Relaxed crystal structures

Ca2MgP2 (Pnma), relaxed in r2SCAN:
{"group": "Pnma", "cell": {"a": 7.067, "b": 4.187, "c": 16.029}, "sites": [["Ca", "4c", 0.2818, 0.75, 0.4489], ["Ca", "4c", 0.9489, 0.75, 0.2848], ["Mg", "4c", 0.605, 0.25, 0.3472], ["P", "4c", 0.2427, 0.25, 0.3098], ["P", "4c", 0.7001, 0.75, 0.4237]]}

Ca2MgP2 (P21/c), relaxed in r2SCAN:
{"group": "P2_1/n", "cell": {"a": 8.981, "b": 7.329, "c": 7.127, "beta": 87.03}, "sites": [["Ca", "4e", 0.8418, 0.6709, -0.0356], ["Ca", "4e", 0.421, 0.7532, -0.0147], ["Mg", "4e", 0.8754, 0.0743, 0.1371], ["P", "4e", 0.8601, 0.3996, 0.2572], ["P", "4e", 0.3789, 0.4506, 0.2752]]}

SrCa3Mg2P4 (P21), relaxed in r2SCAN:
{"group": "P2_1", "cell": {"a": 8.959, "b": 7.471, "c": 7.232, "beta": 86.29}, "sites": [["Ca", "2a", 0.5962, 0.6709, 0.716], ["Ca", "2a", 0.9113, 0.3313, 0.7851], ["Sr", "2a", 0.1721, 0.7628, 0.7354], ["Ca", "2a", 0.3372, 0.2543, 0.7606], ["Mg", "2a", 0.6246, 0.0703, 0.8883], ["Mg", "2a", 0.8703, 0.933, 0.6114], ["P", "2a", 0.6051, 0.3955, -0.0083], ["P", "2a", 0.8932, 0.611, 0.495], ["P", "2a", 0.1293, 0.4478, 0.0294], ["P", "2a", 0.3826, 0.5407, 0.4687]]}

Ca2MgP2 (Ibam), relaxed in r2SCAN:
{"group": "Ibam", "cell": {"a": 6.892, "b": 11.465, "c": 5.985}, "sites": [["Ca", "8j", 0.1561, 0.357, 0], ["Mg", "4a", 0, 0, 0.25], ["P", "8j", 0.2376, 0.1124, 0]]}

Ca2MgP2 (Pmc21), relaxed in r2SCAN:
{"group": "Pmc2_1", "cell": {"a": 4.091, "b": 8.404, "c": 6.962}, "sites": [["Ca", "2a", 0, 0.4148, 0.1121], ["Ca", "2b", 0.5, 0.0639, 1.015], ["Mg", "2a", 0, 0.8023, 0.161], ["P", "2a", 0, 0.1051, 0.3022], ["P", "2b", 0.5, 0.356, 0.7955]]}
